Relaxed structures from a DFT study of F on O's site in amorphous InGaZnO4 of low density (5.53 g/cm³)

They can include metastable forms and reference structures, such as a clean host or a free molecule. Learned potentials proposed many of the starting structures, and made any amorphous part.

A periodic cell (FGa24In24O95Zn24, charge +1), relaxed in r2SCAN:
168
Lattice="13.157 0 0 0 13.157 0 0 0 13.157" pbc="T T T"
O 7.951 12.238 0.035
O 10.484 9.788 0.069
Zn 3.551 12.946 0.334
O 8.775 4.867 0.399
In 4.826 8.416 0.381
Zn 0.385 13.09 0.369
O 2.585 4.78 0.573
O 3.352 1.663 0.677
O 6.445 1.676 0.692
Zn 4.964 2.861 0.657
Ga 9.467 13.116 0.708
In 2.207 10.214 0.774
In 7.933 3.057 0.906
O 10.813 6.88 0.9
Zn 9.484 8.333 1.018
In 6.237 11.484 0.988
Ga 12.018 10.229 1.064
In 6.907 6.179 1.164
O 3.142 8.493 1.512
O 4.05 11.469 1.482
O 12.411 11.973 1.512
O 0.721 6.385 1.581
O 5.933 4.356 1.688
In 10.531 4.815 1.68
Ga 0.073 2.464 1.801
O 11.535 2.952 2.023
O 5.856 7.815 2.165
O 0.972 0.909 2.335
Ga 1.985 5.282 2.301
Zn 12.312 7.199 2.325
O 9.784 0.297 2.415
Zn 2.666 1.939 2.501
O 11.912 9.107 2.561
O 1.411 10.663 2.64
O 1.38 3.527 2.719
O 8.926 3.547 2.788
O 8.161 6.373 2.752
O 9.056 8.994 2.794
O 6.7 10.921 2.852
Zn 10.22 2.065 3.088
O 4.298 2.753 3.216
O 3.563 5.764 3.162
Ga 4.917 4.498 3.255
O 11.548 5.621 3.341
In 4.014 7.985 3.351
Zn 3.687 11.839 3.381
In 0.296 12.321 3.363
In 7.414 8.175 3.717
Ga 10.545 9.362 3.794
O 5.019 13.147 4.038
O 2.013 7.943 4.151
Ga 1.82 9.796 4.209
Ga 6.609 12.12 4.192
Zn 9.937 12.696 4.186
In 8.141 5.01 4.26
O 3.666 10.052 4.271
O 2.166 12.53 4.458
Ga 4.673 1.674 4.698
O 5.944 4.955 4.733
O 10.197 10.898 4.708
Ga 12.321 4.811 4.791
O 12.112 12.961 4.849
O 8.026 13.107 4.784
Zn 1.522 3.26 4.867
O 5.592 8.214 4.854
O 10.225 1.578 4.959
O 1.054 5.185 4.951
O 12.747 2.979 5.165
O 11.061 8.374 5.274
O 0.473 10.379 5.268
O 2.896 1.992 5.379
O 8.172 6.9 5.38
Ga 1.879 6.755 5.542
In 8.269 1.794 5.672
Zn 4.973 9.949 5.682
O 6.448 11.091 5.706
Ga 11.905 1.441 5.845
O 6.046 2.17 5.754
Zn 5.453 6.575 5.789
O 8.321 3.85 5.943
Ga 2.22 0.352 5.972
Zn 12.737 8.891 6.05
O 11.498 5.564 6.239
O 3.538 6.483 6.304
Zn 12.913 11.839 6.327
In 9.95 7.012 6.433
Zn 10.152 10.449 6.525
O 0.693 7.527 6.702
O 0.568 0.415 6.827
In 6.416 3.93 6.821
Zn 7.263 12.28 6.93
O 8.192 0.875 7.548
O 11.941 10.571 7.525
O 11.229 1.428 7.632
O 5.931 5.883 7.623
O 4.388 10.281 7.576
O 3.091 13.153 7.588
In 12.979 5.902 7.734
O 9.675 8.827 7.674
O 8.808 11.347 7.724
O 6.897 8.604 8.122
O 8.952 6.023 8.166
Zn 9.732 0.032 8.311
In 3.602 6.016 8.313
Ga 4.332 12.008 8.297
O 5.982 12.775 8.372
Ga 7.321 6.775 8.502
O 6.6 2.995 8.627
O 1.596 5.612 8.632
O 11.567 7.141 8.641
Ga 5.159 9.046 8.624
Ga 8.366 9.775 8.555
O 0.67 2.648 8.687
Ga 11.982 2.67 8.792
O 11.663 4.482 8.827
Zn 11.342 8.994 8.758
In 1.488 0.769 8.865
Ga 6.921 1.168 8.983
Ga 10.454 5.791 9.226
Zn 12.235 11.567 9.235
O 3.837 4.27 9.343
O 4.017 7.845 9.384
Zn 1.843 3.946 9.569
O 0.677 12.304 9.783
O 10.591 12.401 9.831
F 5.907 9.899 10.129
O 3.72 11.748 10.067
O 8.215 0.717 10.317
O 7.145 6.93 10.332
In 5.481 3.521 10.35
O 8.691 9.828 10.392
O 5.694 1.422 10.543
O 1.425 9.314 10.475
O 11.774 9.864 10.454
O 2.574 1.447 10.606
O 11.505 2.284 10.551
Zn 4.133 0.391 10.789
Ga 2.865 8.239 10.833
Zn 1.885 11.292 10.834
O 10.033 6.03 10.994
In 10.121 0.95 11.146
O 1.065 4.081 11.391
In 7.383 8.686 11.49
Ga 13.057 8.97 11.46
Zn 4.798 10.868 11.535
In 10.179 10.909 11.464
O 7.057 3.862 11.649
In 8.117 5.559 11.644
O 2.667 6.628 11.698
O 12.74 7.172 11.69
Zn 12.465 3.216 11.884
In 7.03 0.718 12.083
O 4.24 3.7 12.108
O 3.575 9.439 12.083
In 2.284 2.645 12.301
Ga 11.23 6.341 12.349
O 5.209 12.573 12.388
O 10.693 12.628 12.546
Ga 3.875 5.462 12.558
In 0.9 5.799 12.684
O 1.909 12.043 12.747
O 5.344 6.508 12.823
O 6.189 9.816 12.776
O 9.093 1.618 12.954
O 11.995 4.757 12.959
O 8.099 7.454 12.977
O 0.336 1.949 13.134
O 0.268 9.644 13.135

A periodic cell (FGa24In24O95Zn24, charge +1), relaxed in HSE06:
168
Lattice="13.157 0 0 0 13.157 0 0 0 13.157" pbc="T T T"
O 7.921 12.262 0.043
O 10.486 9.796 0.079
Zn 3.554 12.955 0.33
O 8.791 4.856 0.39
In 4.82 8.427 0.387
Zn 0.398 13.095 0.371
Zn 4.974 2.891 0.619
O 2.59 4.795 0.568
O 3.362 1.681 0.657
O 6.458 1.714 0.66
Ga 9.447 13.117 0.696
In 2.2 10.233 0.8
In 7.954 3.06 0.892
O 10.806 6.859 0.893
Zn 9.494 8.33 1.027
In 6.222 11.489 0.979
In 6.882 6.181 1.15
Ga 12.021 10.234 1.074
O 3.155 8.532 1.523
O 4.038 11.485 1.484
O 12.43 11.973 1.513
O 0.725 6.384 1.571
O 5.912 4.373 1.678
In 10.537 4.803 1.678
Ga 0.08 2.473 1.791
O 11.545 2.956 2.022
O 5.847 7.815 2.164
O 0.983 0.922 2.325
Ga 1.99 5.289 2.29
Zn 12.306 7.189 2.309
O 9.816 0.289 2.389
Zn 2.677 1.974 2.472
O 11.881 9.101 2.558
O 1.378 3.538 2.71
O 8.121 6.334 2.74
O 1.396 10.664 2.661
O 8.928 3.541 2.771
O 9.037 8.966 2.816
O 6.685 10.989 2.841
Zn 10.222 2.056 3.076
O 4.278 2.784 3.246
Ga 4.911 4.515 3.248
O 3.559 5.78 3.158
O 11.544 5.611 3.337
In 4.018 8 3.35
Zn 3.695 11.85 3.391
In 0.311 12.348 3.355
In 7.412 8.111 3.714
Ga 10.527 9.369 3.798
O 4.995 0.035 4.033
In 8.127 4.981 4.244
O 2.043 7.957 4.178
Ga 1.837 9.811 4.226
Ga 6.582 12.175 4.182
Zn 9.896 12.688 4.159
O 3.68 10.059 4.269
O 2.16 12.526 4.468
O 8.009 -0.001 4.722
Ga 4.655 1.705 4.719
O 5.947 4.955 4.719
O 10.197 10.907 4.711
Ga 12.319 4.822 4.795
O 12.145 12.973 4.848
Zn 1.507 3.264 4.878
O 5.602 8.199 4.852
O 10.213 1.565 4.951
O 1.048 5.19 4.955
O 12.729 2.99 5.177
O 11.039 8.404 5.296
O 0.508 10.359 5.309
O 2.879 1.991 5.397
O 8.198 6.866 5.352
Ga 1.885 6.75 5.546
In 8.265 1.783 5.681
Zn 4.996 9.943 5.676
O 6.405 11.164 5.699
Ga 11.885 1.443 5.83
O 6.033 2.187 5.771
Zn 5.438 6.555 5.789
O 8.313 3.83 5.923
Ga 2.221 0.346 5.981
Zn 12.745 8.876 6.042
O 11.503 5.6 6.234
O 3.536 6.471 6.321
Zn 12.925 11.831 6.32
In 9.942 7.011 6.422
Zn 10.161 10.422 6.528
O 0.693 7.511 6.702
In 6.435 3.927 6.831
O 0.586 0.39 6.853
Zn 7.243 12.26 6.973
O 8.182 0.852 7.544
O 11.936 10.574 7.538
O 11.226 1.421 7.62
O 5.958 5.871 7.619
O 4.413 10.268 7.581
O 3.1 13.143 7.593
In 12.971 5.907 7.738
O 9.686 8.803 7.696
O 8.798 11.316 7.722
O 6.904 8.595 8.135
O 8.968 6.035 8.165
Zn 9.733 0.016 8.301
In 3.583 6.011 8.318
Ga 4.331 11.992 8.296
O 5.971 12.776 8.407
Ga 7.332 6.767 8.511
O 6.608 2.991 8.63
O 1.592 5.568 8.589
Ga 5.165 9.03 8.633
Ga 8.382 9.752 8.573
O 0.658 2.611 8.718
O 11.604 7.129 8.702
Ga 11.973 2.656 8.79
O 11.651 4.465 8.791
Zn 11.367 8.983 8.761
In 1.493 0.748 8.866
Ga 6.923 1.171 8.99
Ga 10.465 5.782 9.224
Zn 12.234 11.563 9.248
O 3.851 4.276 9.332
O 4.005 7.838 9.375
Zn 1.843 3.925 9.555
O 0.675 12.306 9.797
O 10.582 12.396 9.835
F 5.903 9.88 10.137
O 3.721 11.742 10.064
O 8.211 0.728 10.325
In 5.486 3.53 10.34
O 7.176 6.943 10.338
O 8.688 9.825 10.411
O 11.475 2.288 10.549
O 1.426 9.307 10.492
O 11.78 9.857 10.47
O 2.583 1.437 10.6
O 5.702 1.441 10.553
Zn 4.151 0.39 10.761
Ga 2.868 8.238 10.837
Zn 1.886 11.289 10.836
O 10.049 5.999 10.995
In 10.113 0.941 11.142
O 1.08 4.074 11.391
In 7.386 8.684 11.506
Ga 13.063 8.967 11.48
Zn 4.797 10.865 11.535
In 10.191 10.895 11.464
O 7.034 3.918 11.634
In 8.137 5.57 11.648
O 2.657 6.626 11.686
O 12.747 7.175 11.723
Zn 12.476 3.204 11.873
In 7.025 0.719 12.08
O 4.228 3.719 12.084
O 3.585 9.428 12.08
In 2.294 2.638 12.279
Ga 11.239 6.324 12.349
O 5.206 12.573 12.384
Ga 3.867 5.473 12.545
O 10.659 12.616 12.533
In 0.904 5.788 12.682
O 5.322 6.529 12.829
O 6.191 9.81 12.785
O 1.916 12.037 12.755
O 9.095 1.619 12.946
O 12.013 4.75 12.953
O 8.09 7.446 12.982
O 0.351 1.954 13.13
O 0.272 9.653 13.148

A periodic cell (FGa24In24O95Zn24, charge -1), relaxed in r2SCAN:
168
Lattice="13.157 0 0 0 13.157 0 0 0 13.157" pbc="T T T"
O 0.351 9.629 0.022
O 7.955 12.402 0.111
Zn 3.535 13.016 0.248
In 4.959 8.494 0.297
O 10.653 9.805 0.277
Zn 0.358 13.143 0.347
O 8.825 5.042 0.389
Zn 5.04 2.934 0.509
O 3.408 1.741 0.606
O 2.586 4.807 0.563
Ga 9.499 0.1 0.728
O 6.481 1.722 0.732
In 7.94 3.198 0.747
In 2.283 10.266 0.761
O 10.864 6.904 0.921
In 6.208 11.643 0.999
Zn 9.562 8.351 1.095
In 6.943 6.261 1.156
Ga 12.183 10.225 1.21
O 3.258 8.557 1.445
O 4.041 11.588 1.467
O 5.948 4.418 1.624
O 0.731 6.418 1.592
O 12.49 12.006 1.553
In 10.547 4.86 1.705
Ga 0.104 2.512 1.798
O 11.569 3 2.027
O 5.922 7.902 2.14
O 1.036 0.968 2.306
Ga 2.009 5.329 2.299
O 9.877 0.35 2.429
Zn 2.723 1.996 2.423
Zn 12.348 7.223 2.41
O 1.456 10.691 2.64
O 1.429 3.569 2.704
O 8.947 3.605 2.709
O 12.036 9.125 2.706
O 8.185 6.392 2.751
O 6.709 10.987 2.825
O 9.132 9.002 2.879
Zn 10.213 2.135 3.086
O 3.61 5.809 3.114
O 4.314 2.774 3.222
Ga 4.941 4.512 3.18
In 4.043 8.037 3.299
O 11.556 5.652 3.381
Zn 3.712 11.862 3.389
In 0.378 12.395 3.364
In 7.466 8.16 3.745
Ga 10.621 9.373 3.903
O 5.056 0.003 4.021
O 2.025 7.971 4.112
In 8.155 4.983 4.236
Ga 1.797 9.809 4.222
Ga 6.666 12.159 4.188
Zn 10.033 12.714 4.182
O 3.663 10.076 4.27
O 2.217 12.621 4.453
Ga 4.681 1.675 4.686
O 5.956 4.933 4.663
O 8.103 13.115 4.748
Zn 1.583 3.32 4.827
Ga 12.37 4.856 4.819
O 5.608 8.215 4.824
O 10.216 10.918 4.804
O 12.134 13.049 4.779
O 10.265 1.648 4.942
O 1.095 5.26 4.901
O 12.816 3.027 5.08
O 11.194 8.301 5.271
O 0.52 10.443 5.323
O 2.936 2.053 5.418
O 8.224 6.847 5.357
Ga 1.83 6.85 5.554
Zn 5.394 6.553 5.713
Zn 4.97 9.933 5.675
O 6.439 11.098 5.681
Ga 11.948 1.541 5.832
In 8.373 1.717 5.784
O 6.054 2.054 5.791
O 8.301 3.78 5.898
Ga 2.206 0.425 5.981
O 11.55 5.529 6.304
O 3.497 6.597 6.298
Zn 12.669 9.08 6.287
Zn 12.84 11.941 6.287
In 10.004 6.995 6.416
Zn 10.055 10.518 6.644
In 6.379 3.846 6.739
O 0.662 7.616 6.735
O 0.543 0.502 6.792
Zn 7.077 12.226 7.021
O 5.815 5.727 7.445
O 11.877 10.702 7.432
O 11.256 1.675 7.54
O 9.596 8.81 7.465
O 8.131 0.711 7.599
O 4.393 10.295 7.573
O 3.009 13.141 7.606
In 12.954 6.044 7.837
O 8.465 11.104 7.932
O 6.619 8.271 7.98
O 8.893 5.956 8.122
In 3.615 6.001 8.277
Ga 4.243 12.003 8.313
Ga 8.097 9.358 8.372
O 5.85 12.862 8.43
Ga 7.176 6.485 8.5
O 6.706 3.049 8.612
O 1.601 5.644 8.631
O 11.383 7.165 8.639
O 0.723 2.671 8.704
Ga 5.067 9.013 8.651
Zn 9.215 12.758 8.742
Ga 12.028 2.75 8.757
In 1.397 0.745 8.889
O 11.731 4.555 8.942
Ga 6.851 1.239 8.997
Ga 10.361 5.718 9.214
Zn 12.162 11.372 9.229
O 3.873 4.253 9.3
O 3.907 7.849 9.394
Zn 10.549 8.697 9.352
Zn 1.898 3.966 9.545
O 0.589 12.245 9.751
O 8.607 8.525 9.935
O 10.597 12.349 9.93
F 6.008 9.961 9.984
O 6.625 5.902 10.122
O 3.691 11.782 10.088
O 8.224 0.673 10.293
In 5.67 3.805 10.337
O 11.562 2.296 10.52
O 1.373 9.355 10.521
O 11.649 9.814 10.538
O 2.531 1.39 10.629
O 5.723 1.588 10.56
Zn 4.188 0.486 10.729
Zn 1.853 11.34 10.845
Ga 2.82 8.285 10.863
O 9.978 5.994 10.996
In 10.185 0.976 11.134
O 1.082 4.13 11.368
Ga 13.009 8.992 11.513
Zn 4.881 10.912 11.453
In 8.014 5.705 11.646
O 2.63 6.688 11.744
O 12.688 7.185 11.691
In 10.16 10.989 11.717
In 7.997 9.396 11.785
Zn 12.49 3.248 11.857
O 7.148 3.807 11.873
O 4.269 3.807 12.032
O 3.631 9.492 12.034
In 7.04 0.824 12.087
In 2.317 2.704 12.25
Ga 11.178 6.326 12.348
O 5.215 12.66 12.329
Ga 3.867 5.534 12.568
O 10.803 12.766 12.632
In 0.874 5.83 12.691
O 1.894 12.085 12.74
O 5.357 6.542 12.832
O 6.206 10.003 12.755
O 9.139 1.71 12.9
O 12.005 4.772 12.949
O 8.063 7.598 12.917
O 0.362 2 13.124

A periodic cell (FGa24In24O95Zn24, charge -1), relaxed in HSE06:
168
Lattice="13.157 0 0 0 13.157 0 0 0 13.157" pbc="T T T"
O 0.358 9.64 0.038
O 7.928 12.414 0.112
Zn 3.542 13.021 0.244
In 4.951 8.5 0.298
O 10.664 9.812 0.302
O 8.846 5.031 0.38
Zn 0.381 13.15 0.354
Zn 5.05 2.958 0.48
O 3.414 1.754 0.585
O 2.591 4.816 0.552
Ga 9.473 0.101 0.722
O 6.49 1.75 0.708
In 7.951 3.205 0.722
In 2.277 10.284 0.788
O 10.86 6.883 0.917
In 6.197 11.638 0.989
In 6.922 6.263 1.138
Zn 9.582 8.35 1.109
Ga 12.194 10.232 1.229
O 3.27 8.595 1.454
O 4.035 11.599 1.468
O 5.931 4.435 1.61
O 0.742 6.421 1.573
O 12.511 12.012 1.557
In 10.545 4.851 1.709
Ga 0.107 2.526 1.786
O 11.572 3.003 2.019
O 5.914 7.9 2.135
O 1.042 0.986 2.298
Ga 2.018 5.337 2.278
O 9.867 0.346 2.416
Zn 2.729 2.033 2.393
Zn 12.35 7.213 2.389
O 1.424 3.586 2.693
O 8.947 3.604 2.697
O 8.143 6.354 2.739
O 12.017 9.117 2.708
O 1.438 10.692 2.659
O 6.712 11.055 2.815
O 9.12 8.966 2.902
Zn 10.209 2.127 3.072
O 3.607 5.824 3.104
O 4.295 2.806 3.24
Ga 4.938 4.53 3.167
In 4.046 8.052 3.295
O 11.562 5.644 3.373
Zn 3.728 11.875 3.398
In 0.393 12.423 3.356
In 7.465 8.101 3.741
Ga 10.61 9.374 3.908
O 5.045 0.051 4.001
O 2.055 7.987 4.139
In 8.14 4.953 4.223
Ga 1.815 9.825 4.238
Ga 6.649 12.213 4.18
Zn 10.01 12.715 4.173
O 3.677 10.083 4.261
O 2.215 12.623 4.454
O 5.958 4.932 4.646
Ga 4.668 1.706 4.694
Zn 1.574 3.333 4.832
Ga 12.369 4.867 4.821
O 5.616 8.199 4.818
O 10.209 10.922 4.799
O 8.092 13.146 4.75
O 12.159 13.054 4.774
O 10.266 1.635 4.932
O 1.088 5.269 4.917
O 12.807 3.04 5.081
O 8.253 6.814 5.33
O 11.179 8.335 5.299
O 2.921 2.054 5.422
O 0.565 10.431 5.373
Ga 1.833 6.852 5.562
Zn 5.375 6.531 5.705
Zn 4.986 9.928 5.667
O 6.386 11.166 5.67
Ga 11.948 1.544 5.818
In 8.399 1.71 5.813
O 6.032 2.064 5.809
O 8.287 3.759 5.885
Ga 2.209 0.423 5.983
O 11.549 5.558 6.297
O 3.494 6.586 6.312
Zn 12.685 9.082 6.305
Zn 12.854 11.938 6.282
In 10 6.999 6.407
Zn 10.072 10.486 6.639
In 6.386 3.833 6.747
O 0.665 7.606 6.745
O 0.557 0.495 6.801
Zn 7.065 12.233 7.031
O 5.83 5.709 7.433
O 11.874 10.716 7.441
O 11.264 1.684 7.52
O 9.598 8.791 7.481
O 8.129 0.707 7.614
O 4.41 10.279 7.577
O 3.014 13.127 7.602
In 12.946 6.046 7.835
O 8.443 11.08 7.92
O 6.627 8.257 7.999
O 8.906 5.966 8.122
In 3.598 5.995 8.278
Ga 4.246 11.987 8.306
Ga 8.104 9.34 8.386
O 5.84 12.869 8.448
Ga 7.18 6.465 8.49
O 6.709 3.05 8.62
O 1.593 5.605 8.584
O 0.71 2.635 8.741
O 11.405 7.155 8.68
Ga 5.07 8.995 8.655
Ga 12.02 2.737 8.758
Zn 9.161 12.701 8.786
In 1.409 0.727 8.884
O 11.722 4.542 8.91
Ga 6.854 1.244 9.005
Ga 10.369 5.709 9.211
Zn 12.155 11.376 9.245
O 3.885 4.266 9.296
O 3.893 7.842 9.382
Zn 10.555 8.682 9.38
Zn 1.897 3.951 9.528
O 0.589 12.249 9.754
O 8.617 8.551 9.96
F 5.997 9.947 9.984
O 10.58 12.336 9.951
O 6.651 5.895 10.117
O 3.693 11.776 10.078
O 8.218 0.663 10.303
In 5.679 3.815 10.334
O 11.524 2.303 10.52
O 1.372 9.35 10.539
O 2.547 1.381 10.619
O 5.738 1.6 10.569
O 11.653 9.813 10.565
Zn 4.209 0.48 10.699
Zn 1.855 11.339 10.842
Ga 2.821 8.284 10.862
O 9.987 5.976 10.995
In 10.177 0.962 11.135
O 1.1 4.121 11.366
Ga 13.015 8.991 11.536
Zn 4.878 10.905 11.452
In 8.031 5.71 11.645
O 2.619 6.686 11.731
O 12.69 7.189 11.719
In 10.166 10.974 11.74
Zn 12.503 3.235 11.843
In 8.002 9.393 11.812
O 7.132 3.845 11.884
O 4.262 3.821 12.011
O 3.641 9.477 12.027
In 7.032 0.817 12.089
In 2.33 2.695 12.226
Ga 11.185 6.307 12.349
O 5.213 12.655 12.323
Ga 3.859 5.541 12.55
O 10.771 12.76 12.634
In 0.876 5.819 12.682
O 1.903 12.079 12.745
O 5.334 6.559 12.833
O 6.206 9.995 12.765
O 9.129 1.707 12.888
O 12.026 4.766 12.937
O 8.056 7.582 12.913
O 0.377 2.005 13.12
